Relaxed structures: amorphous SiO2/HfO2 with an oxide layer of 75% Be and 25% Dy

Each slab has the added oxide between SiO2 below and HfO2 above. Learned potentials melted, quenched and relaxed it. DFT then relaxed only its middle, for up to 12 steps.

A slab (Be6Dy2Hf24O105Si24), relaxed in r2SCAN:
161
Lattice="10.5 0 0 0 10.5 0 0 0 28" pbc="T T F"
O 7.371 4.934 5.284
O 4.651 5.591 5.256
O 1.428 1.684 5.531
O 9.384 2.866 5.526
O 2.756 3.813 5.492
O 6.246 7.569 5.471
O 9.777 0.232 5.796
Si 6.162 5.963 5.773
O 4.251 1.66 5.958
Si 10.389 1.69 6.1
O 6.855 2.518 6.136
Si 8.045 3.649 6.112
Si 3.29 5.213 6.075
O 2.093 6.323 6.087
O 6.211 10.37 6.097
Si 2.782 2.344 6.18
O 8.3 8.687 6.244
O 0.492 8.458 6.434
Si 6.706 8.83 6.417
Si 5.757 1.38 6.571
Si 9.676 9.382 6.679
Si 1.117 7.121 7.126
O 6.214 5.723 7.379
O 8.59 4.231 7.552
O 3.717 4.89 7.605
O 10.267 6.33 7.612
O 10.495 1.789 7.731
O 2.528 2.356 7.799
O 6.161 8.542 7.914
O 5.701 1.542 8.184
O 9.468 9.701 8.25
O 0.676 4.146 8.416
Si 9.78 4.975 8.378
Si 5.046 5.304 8.411
O 2.06 7.514 8.397
Si 1.121 2.605 8.573
O 5.472 4.002 9.247
Si 5.29 8.219 9.217
O 4.857 6.655 9.265
O 3.875 9.02 9.44
Si 5.245 2.414 9.534
O 9.346 5.341 9.829
Si 2.468 8.218 9.783
Si 9.987 9.518 9.824
O 1.211 2.28 10.143
O 1.06 9.016 10.059
O 3.778 2.212 10.233
O 6.344 8.539 10.389
O 9.057 8.348 10.619
O 9.916 0.362 10.653
O 6.207 2.085 10.781
O 2.826 7.243 11.049
Be 0.666 1.02 11.125
Si 2.527 2.347 11.27
Si 7.573 8.034 11.266
O 7.618 6.422 11.552
Dy 9.892 6.014 11.678
Be 6.517 5.331 11.788
O 5.073 5.662 11.756
O 1.929 1.043 11.992
O 2.43 3.688 12.148
O 9.76 3.951 12.243
Si 3.962 6.743 12.189
Si 6.337 2.322 12.374
O 7.128 3.863 12.461
O 4.76 8.09 12.721
O 7.375 8.684 12.743
O 7.192 1.107 12.898
Si 8.602 3.928 13.302
O 5.107 2.565 13.397
O 3.119 6.146 13.397
O 0.565 5.861 13.592
Si 6.062 8.24 13.662
Hf 2.138 4.542 13.959
O 8.501 5.412 14.046
Be 7.108 0.198 14.058
O 8.72 2.819 14.433
O 1.913 9.846 14.511
O 6.374 6.978 14.572
O 6.064 9.581 14.635
Be 7.033 5.642 14.68
O 2.678 2.593 14.786
O 8.027 0.452 15.275
Hf 4.684 2.901 15.32
O 6.449 4.368 15.332
Hf 10.164 6.212 15.328
O 3.73 4.713 15.405
Si 8.979 1.756 15.6
O 9.113 7.883 15.56
O 3.881 8.352 15.646
Si 2.288 8.697 15.553
Hf 2.016 0.997 15.782
O 0.047 1.491 15.786
O 1.644 7.201 15.831
Be 4.866 9.665 15.848
O 0.87 4.577 15.914
O 4.296 0.763 15.973
Hf 7.871 9.093 16.481
Hf 3.527 6.234 16.713
O 8.817 5.442 16.782
O 1.957 9.619 16.907
O 8.382 2.442 17.019
Hf 7.087 4.236 17.232
O 5.743 9.33 17.22
O 5.558 2.89 17.251
O 5.469 6.172 17.336
O 9.202 10.101 17.34
O 2.221 1.988 17.658
Hf 1.22 3.902 17.793
O 2.855 4.982 18.077
Dy 5.183 0.889 18.216
O 7.606 7.865 18.16
O 3.548 7.652 18.337
O 0.204 7.773 18.445
Hf 9.131 1.114 18.547
Hf 9.165 6.519 18.542
Hf 5.591 7.69 18.557
Hf 1.86 8.817 18.72
O 0.133 2.494 18.822
O 7.229 0.442 19
Be 1.378 1.461 18.982
O 0.1 5.133 18.965
O 7.381 5.178 18.988
O 0.522 0.051 19.063
O 3.548 10.268 19.092
O 1.948 1.345 20.627
O 5.442 1.343 20.621
O 8.951 1.346 20.619
O 1.948 6.593 20.623
O 5.446 6.594 20.623
O 8.949 6.597 20.621
O 1.946 4.071 20.817
O 5.443 4.073 20.812
O 8.945 4.074 20.814
O 1.948 9.32 20.815
O 5.444 9.322 20.819
O 8.948 9.326 20.815
Hf 0.195 5.191 21.107
Hf 3.695 5.192 21.108
Hf 7.195 5.191 21.106
Hf 0.199 10.442 21.108
Hf 3.696 10.441 21.112
Hf 7.196 10.44 21.106
Hf 1.946 2.607 22.209
Hf 5.444 2.606 22.202
Hf 8.945 2.605 22.202
Hf 1.946 7.856 22.206
Hf 5.446 7.855 22.207
Hf 8.947 7.858 22.203
O 0.196 1.317 22.578
O 3.697 1.318 22.581
O 7.197 1.316 22.572
O 0.193 3.758 22.632
O 3.696 3.759 22.634
O 7.193 3.756 22.628
O 0.196 6.568 22.575
O 3.695 6.566 22.578
O 7.197 6.567 22.575
O 0.197 9.009 22.633
O 3.695 9.008 22.639
O 7.196 9.007 22.632

A slab (Be6Dy2Hf24O105Si24), relaxed in r2SCAN:
161
Lattice="10.5 0 0 0 10.5 0 0 0 28" pbc="T T F"
O 0.847 8.879 5.176
O 0.932 1.259 5.391
O 0.265 6.257 5.503
O 2.784 7.264 5.518
Si 1.23 7.497 5.946
Si 0.783 10.255 6.027
O 1.045 3.868 6.096
O 5.348 8.243 6.128
O 8.918 4.305 6.165
O 4.71 5.647 6.256
Si 10.377 4.962 6.41
Si 4.135 7.156 6.375
Si 1.398 2.364 6.52
O 9.794 10.191 6.623
O 8.168 1.87 6.746
O 2.973 2.084 6.822
O 4.761 0.127 6.912
O 6.418 3.913 6.943
O 2.071 10.156 7.045
Si 7.937 3.423 7.12
O 7.31 9.97 7.128
Si 5.804 9.42 7.196
Si 8.584 0.428 7.37
Si 3.33 0.616 7.452
Si 5.347 4.935 7.571
O 1.03 7.616 7.575
O 0.608 2.029 7.901
O 3.703 7.353 7.934
O 10.328 5.417 7.972
O 4.253 4.157 8.481
O 5.888 6.121 8.594
O 8.192 3.64 8.693
Si 0.256 6.779 8.741
O 5.713 8.797 8.7
O 9.165 0.664 8.892
Si 4.938 7.411 8.99
O 3.46 0.611 9.059
Si 0.003 1.51 9.32
O 9.391 7.318 9.473
O 1.295 6.582 9.932
Si 3.893 3.872 10.044
O 0.895 0.585 10.243
O 6.014 0.594 10.22
O 10.176 2.874 10.189
Si 8.722 3.576 10.19
Si 4.408 0.847 10.347
O 4.462 7.582 10.497
O 4.402 2.449 10.588
O 2.374 3.877 10.723
O 8.701 5.071 10.848
O 4.695 4.995 10.875
Si 8.957 6.676 10.897
O 7.789 2.524 10.993
Be 1.239 7.317 11.215
Si 7.086 1.105 11.328
O 7.756 7.575 11.455
O 8.082 10.354 11.64
O 3.775 10.495 11.574
O 2.075 8.351 11.9
O 10.23 6.92 11.99
Dy 1.625 10.456 12.052
Si 2.038 3.781 12.309
Hf 4.199 8.368 12.286
Si 7.569 8.937 12.351
Si 4.833 5.147 12.455
O 6.31 1.519 12.704
O 6.023 9.085 12.667
O 0.942 4.853 12.755
O 6.112 4.286 12.916
O 1.781 2.316 13.009
O 3.465 4.298 13.112
O 4.697 6.577 13.072
Si 0.04 6.061 13.409
Si 6.332 2.837 13.615
O 8.573 8.808 13.624
O 0.458 0.145 14.034
O 9.194 5.406 14.034
O 3.479 8.884 14.192
O 4.984 2.721 14.527
O 7.68 2.942 14.475
Be 3.76 3.637 14.491
O 0.797 6.97 14.466
Hf 1.273 1.679 15.002
Hf 9.205 10.056 14.975
O 0.502 3.533 15.203
O 3.179 0.711 15.298
O 7.373 0.089 15.449
Hf 9.076 3.961 15.358
Be 4.208 1.902 15.615
Si 3.457 9.607 15.573
O 2.942 3.115 15.675
O 9.684 1.486 15.924
Dy 1.038 7.37 16.532
O 9.877 9.01 16.544
O 4.766 9.356 16.608
O 10.294 5.398 16.737
O 2.332 9.188 16.689
O 5.166 1.619 16.822
O 2.462 5.699 16.824
Hf 1.517 4.02 17.013
O 5.188 5.374 17.05
Hf 6.465 10.485 17.126
O 1.208 1.857 17.233
O 8.501 3.575 17.361
O 7.337 8.586 17.798
Hf 9.61 1.925 17.938
Be 6.272 4.742 17.897
Be 1.524 0.642 18.131
O 7.4 5.878 18.119
Be 6.611 7.239 18.066
O 8.203 0.511 18.18
Hf 9.288 5.358 18.442
Hf 3.824 5.715 18.362
Hf 9.176 9.122 18.414
Hf 4.247 2.122 18.514
O 2.983 3.733 18.456
Hf 3.763 9.061 18.48
O 2.919 0.452 18.64
O 2.692 7.439 18.641
O 10.136 7.272 18.711
O 0.199 0.172 18.826
O 0.135 3.758 18.817
O 5.641 3.688 18.918
O 5.284 7.379 18.869
O 5.413 0.23 18.965
O 9.437 2.027 20.549
O 4.19 2.028 20.553
O 4.185 5.52 20.555
O 9.434 5.52 20.556
O 4.188 9.019 20.556
O 9.437 9.017 20.555
O 1.463 2.023 20.75
O 6.714 2.022 20.745
O 6.712 9.02 20.75
O 1.46 5.522 20.758
O 6.711 5.521 20.752
O 1.462 9.019 20.753
Hf 0.351 0.271 21.036
Hf 5.6 0.272 21.038
Hf 0.347 3.771 21.042
Hf 5.597 3.771 21.038
Hf 0.348 7.271 21.045
Hf 5.597 7.269 21.039
Hf 2.935 2.022 22.137
Hf 8.184 2.022 22.133
Hf 2.934 5.52 22.142
Hf 8.182 5.52 22.14
Hf 2.933 9.02 22.14
Hf 8.183 9.02 22.137
O 4.228 0.273 22.508
O 9.476 0.274 22.503
O 4.226 3.771 22.511
O 9.476 3.77 22.513
O 4.225 7.27 22.51
O 9.475 7.271 22.515
O 1.788 0.272 22.563
O 7.037 0.273 22.563
O 1.785 3.769 22.569
O 7.035 3.77 22.563
O 1.785 7.273 22.573
O 7.035 7.272 22.565
